Relaxed structures: I4/mmm Nd2O2Te(101) on F-43m GaAs(111)A

4 cells of Nd2O2Te(101) on 8 of GaAs(111)A, with [010] along [10-1]; the film is strained by +2.6% and −1.2% in the plane and −0.3% along its normal. The learned potential PET-MAD placed the film on the substrate, for up to three pairs of terminations. DFT then relaxed up to 6 Å on each side of the interface, with the rest of the substrate held and the rest of the film rigid, and the same atoms of each slab alone.

The interface (56 As, 56 Ga, 40 Nd, 40 O and 20 Te atoms), relaxed in r2SCAN+rVV10:
212
Lattice="7.9899 0 0 0 13.8389 0 0 0 56" pbc="T T F"
Ga 7.988 0.003 7.402
Ga 3.993 6.923 7.402
As 3.997 2.301 8.267
As 0.002 9.221 8.267
As 7.989 2.205 8.692
As 2.09 5.814 8.688
As 5.909 5.815 8.681
As 3.994 9.125 8.692
As 1.914 12.734 8.681
As 6.084 12.733 8.688
Ga 3.997 0.145 9.349
Ga 2.13 3.381 9.344
Ga 5.86 3.386 9.349
Ga 0.002 7.064 9.349
Ga 1.865 10.306 9.349
Ga 6.125 10.3 9.344
Ga 0.009 -0.001 9.91
Ga 4.004 6.918 9.91
As 1.994 3.462 11.874
As 5.996 3.461 11.877
As 0.001 6.913 11.876
As 2.001 10.381 11.877
As 5.989 10.381 11.874
As 3.996 13.832 11.876
As -0.001 -0.001 12.213
As 3.994 6.918 12.213
Ga 1.998 1.153 12.766
Ga 5.992 1.153 12.766
Ga 0 4.613 12.766
Ga 3.995 4.613 12.766
Ga 1.998 8.073 12.766
Ga 5.992 8.073 12.766
Ga 0 11.532 12.766
Ga 3.995 11.532 12.766
As 1.998 1.153 15.212
As 5.992 1.153 15.212
As 0 4.613 15.212
As 3.995 4.613 15.212
As 1.998 8.073 15.212
As 5.992 8.073 15.212
As 0 11.532 15.212
As 3.995 11.532 15.212
Ga 0 2.307 16.028
Ga 3.995 2.307 16.028
Ga 1.998 5.766 16.028
Ga 5.992 5.766 16.028
Ga 0 9.226 16.028
Ga 3.995 9.226 16.028
Ga 1.998 12.686 16.028
Ga 5.992 12.686 16.028
As 0 2.307 18.474
As 3.995 2.307 18.474
As 1.998 5.766 18.474
As 5.992 5.766 18.474
As 0 9.226 18.474
As 3.995 9.226 18.474
As 1.998 12.686 18.474
As 5.992 12.686 18.474
Ga 0 0 19.29
Ga 3.995 0 19.29
Ga 1.998 3.46 19.29
Ga 5.992 3.46 19.29
Ga 0 6.919 19.29
Ga 3.995 6.919 19.29
Ga 1.998 10.379 19.29
Ga 5.992 10.379 19.29
As 0 0 21.736
As 3.995 0 21.736
As 1.998 3.46 21.736
As 5.992 3.46 21.736
As 0 6.919 21.736
As 3.995 6.919 21.736
As 1.998 10.379 21.736
As 5.992 10.379 21.736
Ga 1.998 1.153 22.551
Ga 5.992 1.153 22.551
Ga 0 4.613 22.551
Ga 3.995 4.613 22.551
Ga 1.998 8.073 22.551
Ga 5.992 8.073 22.551
Ga 0 11.532 22.551
Ga 3.995 11.532 22.551
As 1.948 1.15 25.008
As 5.969 1.157 25.006
As 3.906 4.6 24.983
As 7.935 4.611 25.004
As 2.052 8.069 25.008
As 6.02 8.076 25.006
As 0.095 11.518 24.983
As 4.054 11.53 25.004
Ga 3.941 2.294 25.81
Ga 5.903 5.747 25.762
Ga 0.06 9.213 25.811
Ga 6.088 12.666 25.76
Ga 7.942 2.319 25.869
Ga 1.917 5.774 25.858
Ga 4.048 9.239 25.87
Ga 2.083 12.693 25.859
As 5.421 5.843 28.157
As 6.576 12.761 28.154
As 3.947 2.226 28.278
As 7.931 2.326 28.331
As 2.029 5.965 28.308
As 0.06 9.145 28.279
As 4.063 9.245 28.333
As 1.979 12.887 28.31
Ga 7.646 6.412 28.755
Ga 4.353 13.332 28.755
Ga 5.872 3.596 28.93
Ga 1.869 3.658 28.934
Ga 6.124 10.515 28.93
Ga 2.137 10.58 28.934
Nd 6.809 0.722 30.599
Nd 5.199 7.646 30.6
Nd 2.631 0.95 30.74
O 7.352 6.664 30.718
Nd 1.388 7.867 30.737
O 4.654 13.583 30.718
O 3.233 6.731 31.078
O 0.787 13.652 31.08
Te 5.303 3.454 31.754
Te 1.264 3.562 31.828
Te 6.703 10.376 31.753
Te 2.75 10.481 31.827
O 6.799 0.196 32.866
O 2.888 0.251 32.901
O 5.21 7.116 32.865
O 1.131 7.17 32.899
Nd 7.187 5.99 33.107
Nd 4.822 12.909 33.108
Nd 3.17 5.985 33.182
Nd 0.849 12.904 33.184
Nd 6.923 1.94 34.402
Nd 2.95 1.973 34.437
Nd 1.07 8.892 34.436
Nd 5.087 8.859 34.402
O 0.941 0.826 34.758
O 4.935 0.799 34.766
O 3.08 7.745 34.758
O 7.075 7.719 34.765
Te 1.012 4.567 35.713
Te 5.007 4.567 35.713
Te 3.01 11.487 35.713
Te 7.004 11.487 35.713
O 3.009 1.43 36.673
O 7.004 1.43 36.673
O 1.012 8.349 36.673
O 5.007 8.349 36.673
Nd 1.012 0.284 37.036
Nd 5.007 0.284 37.036
Nd 3.009 7.203 37.036
Nd 7.004 7.203 37.036
Nd 3.009 3.177 38.236
Nd 7.004 3.177 38.236
Nd 1.012 10.096 38.236
Nd 5.007 10.096 38.236
O 1.012 2.031 38.599
O 5.007 2.031 38.599
O 3.009 8.95 38.599
O 7.004 8.95 38.599
Te 1.012 5.813 39.559
Te 5.007 5.813 39.559
Te 3.01 12.733 39.559
Te 7.004 12.733 39.559
O 3.009 2.676 40.52
O 7.004 2.676 40.52
O 1.012 9.595 40.52
O 5.007 9.595 40.52
Nd 1.012 1.53 40.883
Nd 5.007 1.53 40.883
Nd 3.009 8.449 40.883
Nd 7.004 8.449 40.883
Nd 3.009 4.423 42.083
Nd 7.004 4.423 42.083
Nd 1.012 11.342 42.083
Nd 5.007 11.342 42.083
O 1.012 3.277 42.446
O 5.007 3.277 42.446
O 3.009 10.196 42.446
O 7.004 10.196 42.446
Te 3.01 0.14 43.406
Te 7.004 0.14 43.406
Te 1.012 7.059 43.406
Te 5.007 7.059 43.406
O 3.009 3.912 44.416
O 7.004 3.912 44.416
O 1.012 10.832 44.416
O 5.007 10.832 44.416
Nd 1.012 2.691 44.734
Nd 5.007 2.691 44.734
Nd 3.009 9.61 44.734
Nd 7.004 9.61 44.734
Nd 3.009 5.661 46.088
Nd 7.004 5.661 46.088
Nd 1.012 12.58 46.088
Nd 5.007 12.58 46.088
O 1.012 4.456 46.365
O 5.007 4.456 46.365
O 3.01 11.375 46.365
O 7.005 11.375 46.365
Te 3.01 1.268 47.376
Te 7.005 1.268 47.376
Te 1.012 8.188 47.376
Te 5.007 8.188 47.376
O 3.009 4.767 48.353
O 7.004 4.767 48.353
O 1.012 11.687 48.353
O 5.007 11.687 48.353
Nd 1.012 3.719 48.477
Nd 5.007 3.719 48.477
Nd 3.01 10.638 48.477
Nd 7.005 10.638 48.477

The strained slab of I4/mmm Nd2O2Te(101) alone (40 Nd, 40 O and 20 Te atoms), relaxed in r2SCAN+rVV10:
100
Lattice="7.9899 0 0 0 13.8389 0 0 0 32" pbc="T T F"
Nd 3.018 1.012 7.239
Nd 7.012 1.012 7.239
Nd 1.02 7.932 7.239
Nd 5.015 7.932 7.239
O 3.017 6.871 7.272
O 7.012 6.871 7.273
O 1.02 13.79 7.273
O 5.015 13.79 7.273
Te 1.02 3.396 8.32
Te 5.015 3.396 8.32
Te 3.018 10.315 8.32
Te 7.013 10.315 8.32
O 3.017 0.217 9.283
O 7.012 0.217 9.283
O 1.02 7.137 9.283
O 5.015 7.137 9.283
Nd 3.017 5.981 9.497
Nd 7.012 5.981 9.496
Nd 1.02 12.9 9.497
Nd 5.015 12.9 9.497
Nd 3.017 1.96 10.879
Nd 7.012 1.96 10.879
Nd 1.02 8.88 10.879
Nd 5.015 8.88 10.879
O 1.02 0.758 11.179
O 5.015 0.758 11.179
O 3.017 7.678 11.179
O 7.012 7.678 11.179
Te 1.02 4.551 12.152
Te 5.015 4.551 12.152
Te 3.017 11.47 12.152
Te 7.012 11.47 12.152
O 3.017 1.413 13.112
O 7.012 1.413 13.112
O 1.019 8.332 13.112
O 5.014 8.332 13.112
Nd 1.02 0.267 13.475
Nd 5.014 0.267 13.475
Nd 3.017 7.186 13.475
Nd 7.012 7.186 13.475
Nd 3.017 3.16 14.675
Nd 7.012 3.16 14.675
Nd 1.019 10.079 14.675
Nd 5.014 10.079 14.675
O 1.019 2.014 15.038
O 5.014 2.014 15.038
O 3.017 8.934 15.038
O 7.012 8.934 15.038
Te 1.02 5.796 15.998
Te 5.015 5.796 15.998
Te 3.017 12.716 15.998
Te 7.012 12.716 15.998
O 3.017 2.659 16.959
O 7.012 2.659 16.959
O 1.019 9.578 16.959
O 5.014 9.578 16.959
Nd 1.02 1.513 17.322
Nd 5.014 1.513 17.322
Nd 3.017 8.432 17.322
Nd 7.012 8.432 17.322
Nd 3.017 4.406 18.522
Nd 7.012 4.406 18.522
Nd 1.019 11.325 18.522
Nd 5.014 11.325 18.522
O 1.019 3.26 18.885
O 5.014 3.26 18.885
O 3.017 10.179 18.885
O 7.012 10.179 18.885
Te 3.017 0.123 19.845
Te 7.012 0.123 19.845
Te 1.02 7.042 19.845
Te 5.015 7.042 19.845
O 3.017 3.895 20.855
O 7.012 3.895 20.855
O 1.02 10.815 20.855
O 5.015 10.815 20.855
Nd 1.02 2.674 21.173
Nd 5.014 2.674 21.173
Nd 3.017 9.593 21.173
Nd 7.012 9.593 21.173
Nd 3.017 5.644 22.527
Nd 7.012 5.644 22.527
Nd 1.02 12.563 22.527
Nd 5.014 12.563 22.527
O 1.02 4.439 22.804
O 5.015 4.439 22.804
O 3.018 11.358 22.804
O 7.012 11.358 22.804
Te 3.018 1.252 23.815
Te 7.013 1.252 23.815
Te 1.02 8.171 23.815
Te 5.015 8.171 23.815
O 3.017 4.75 24.792
O 7.012 4.75 24.792
O 1.02 11.67 24.792
O 5.014 11.67 24.792
Nd 1.02 3.702 24.916
Nd 5.015 3.702 24.916
Nd 3.018 10.621 24.916
Nd 7.012 10.621 24.916

The interface (56 As, 56 Ga, 40 Nd, 40 O and 20 Te atoms), relaxed in r2SCAN+rVV10:
212
Lattice="7.9899 0 0 0 13.8389 0 0 0 56" pbc="T T F"
As 4.051 2.331 6.54
As 7.944 2.33 6.542
As 5.997 5.704 6.537
As 3.949 9.249 6.542
As 0.056 9.25 6.54
As 2.002 12.624 6.537
Ga 0.418 0.232 7.638
Ga 3.59 0.231 7.635
Ga 2.004 2.982 7.635
Ga 5.997 3.459 7.617
Ga 4.413 7.151 7.638
Ga 7.585 7.151 7.635
Ga 5.999 9.901 7.635
Ga 2.002 10.379 7.617
As 2 3.481 10.045
As 0.018 6.909 10.048
As 3.98 6.908 10.048
As 5.995 10.4 10.045
As 4.013 13.829 10.048
As 7.974 13.827 10.048
As 5.994 3.458 10.07
As 1.999 10.378 10.07
Ga 1.998 1.155 10.872
Ga 5.993 1.17 10.868
Ga 4.011 4.605 10.869
Ga 7.975 4.605 10.868
Ga 1.998 8.089 10.868
Ga 5.993 8.075 10.872
Ga 0.016 11.524 10.869
Ga 3.98 11.525 10.868
As 1.998 1.153 13.326
As 5.992 1.153 13.326
As 0 4.613 13.326
As 3.995 4.613 13.326
As 1.998 8.073 13.326
As 5.992 8.073 13.326
As 0 11.532 13.326
As 3.995 11.532 13.326
Ga 0 2.307 14.142
Ga 3.995 2.307 14.142
Ga 1.998 5.766 14.142
Ga 5.992 5.766 14.142
Ga 0 9.226 14.142
Ga 3.995 9.226 14.142
Ga 1.998 12.686 14.142
Ga 5.992 12.686 14.142
As 0 2.307 16.588
As 3.995 2.307 16.588
As 1.998 5.766 16.588
As 5.992 5.766 16.588
As 0 9.226 16.588
As 3.995 9.226 16.588
As 1.998 12.686 16.588
As 5.992 12.686 16.588
Ga 0 0 17.404
Ga 3.995 0 17.404
Ga 1.998 3.46 17.404
Ga 5.992 3.46 17.404
Ga 0 6.919 17.404
Ga 3.995 6.919 17.404
Ga 1.998 10.379 17.404
Ga 5.992 10.379 17.404
As 0 0 19.85
As 3.995 0 19.85
As 1.998 3.46 19.85
As 5.992 3.46 19.85
As 0 6.919 19.85
As 3.995 6.919 19.85
As 1.998 10.379 19.85
As 5.992 10.379 19.85
Ga 1.998 1.153 20.665
Ga 5.992 1.153 20.665
Ga 0 4.613 20.665
Ga 3.995 4.613 20.665
Ga 1.998 8.073 20.665
Ga 5.992 8.073 20.665
Ga 0 11.532 20.665
Ga 3.995 11.532 20.665
As 1.998 1.153 23.112
As 5.992 1.153 23.112
As 0 4.613 23.112
As 3.995 4.613 23.112
As 1.998 8.073 23.112
As 5.992 8.073 23.112
As 0 11.532 23.112
As 3.995 11.532 23.112
Ga 1.997 5.77 23.567
Ga 7.987 9.194 23.942
Ga 2.017 12.694 23.856
Ga 5.972 12.694 23.866
Ga 0.023 2.295 24.043
Ga 3.973 2.301 24.018
Ga 5.993 5.801 24.027
Ga 3.999 9.24 24.14
As 2.049 5.798 25.871
As 2.125 12.811 26.251
As 5.861 12.79 26.265
As 0.021 9.121 26.399
As 0.1 2.281 26.629
As 3.89 2.322 26.575
As 5.971 5.87 26.618
Ga 5.991 3.461 26.79
As 3.967 9.367 26.807
Ga 0.001 13.565 27.133
Ga 0.291 6.769 27.201
Ga 2.012 3.849 27.287
Ga 3.667 6.92 27.299
Ga 1.746 10.63 27.25
Ga 6.261 10.596 27.295
Ga 3.985 13.82 27.626
As 0.018 11.779 28.896
As 1.965 5.833 29.006
Nd 0.024 4.932 31.521
Nd 3.946 4.929 31.521
Nd 1.945 11.795 31.52
Nd 6.03 11.791 31.514
O 5.981 3.909 31.601
O 3.986 10.802 31.644
O 1.985 3.817 31.726
O 7.982 10.68 31.803
Te 3.988 0.416 32.73
Te 7.976 0.4 32.748
Te 5.976 7.324 32.696
Te 1.99 7.339 32.84
O 3.987 4.18 33.636
O 7.975 4.18 33.637
O 1.993 11.089 33.664
O 5.979 11.098 33.659
Nd 5.981 3.04 33.81
Nd 3.991 9.961 33.841
Nd 1.985 3.012 33.873
Nd 7.976 9.919 33.925
Nd 3.992 5.882 35.236
Nd 7.972 5.879 35.237
Nd 1.988 12.803 35.234
Nd 5.982 12.808 35.234
O 1.987 4.701 35.572
O 5.981 4.686 35.564
O 3.986 11.623 35.574
O 7.979 11.631 35.585
Te 3.985 1.574 36.529
Te 7.98 1.574 36.529
Te 1.987 8.494 36.529
Te 5.982 8.494 36.529
O 3.984 5.356 37.489
O 7.979 5.356 37.489
O 1.987 12.275 37.489
O 5.982 12.275 37.489
Nd 1.987 4.21 37.852
Nd 5.982 4.21 37.852
Nd 3.985 11.129 37.852
Nd 7.98 11.129 37.852
Nd 1.987 0.183 39.052
Nd 5.982 0.183 39.052
Nd 3.984 7.103 39.052
Nd 7.979 7.103 39.052
O 1.987 5.957 39.415
O 5.982 5.957 39.415
O 3.984 12.876 39.415
O 7.979 12.876 39.415
Te 3.985 2.82 40.376
Te 7.98 2.82 40.376
Te 1.987 9.739 40.376
Te 5.982 9.739 40.376
O 3.984 6.602 41.336
O 7.979 6.602 41.336
O 1.987 13.521 41.336
O 5.982 13.521 41.336
Nd 1.987 5.456 41.699
Nd 5.982 5.456 41.699
Nd 3.985 12.375 41.699
Nd 7.98 12.375 41.699
Nd 1.987 1.429 42.899
Nd 5.982 1.429 42.899
Nd 3.984 8.349 42.899
Nd 7.979 8.349 42.899
O 3.984 0.283 43.262
O 7.979 0.283 43.262
O 1.987 7.203 43.262
O 5.982 7.203 43.262
Te 3.985 4.066 44.222
Te 7.98 4.066 44.222
Te 1.987 10.985 44.222
Te 5.982 10.985 44.222
O 1.987 0.919 45.233
O 5.982 0.919 45.233
O 3.985 7.838 45.233
O 7.98 7.838 45.233
Nd 1.987 6.617 45.55
Nd 5.982 6.617 45.55
Nd 3.985 13.537 45.55
Nd 7.979 13.537 45.55
Nd 1.987 2.667 46.904
Nd 5.982 2.667 46.904
Nd 3.985 9.587 46.904
Nd 7.979 9.587 46.904
O 3.985 1.462 47.181
O 7.98 1.462 47.181
O 1.988 8.382 47.181
O 5.983 8.382 47.181
Te 3.985 5.195 48.193
Te 7.98 5.195 48.193
Te 1.988 12.114 48.193
Te 5.983 12.114 48.193
O 1.987 1.774 49.169
O 5.982 1.774 49.169
O 3.985 8.694 49.169
O 7.98 8.694 49.169
Nd 3.985 0.725 49.293
Nd 7.98 0.725 49.293
Nd 1.988 7.645 49.293
Nd 5.983 7.645 49.293
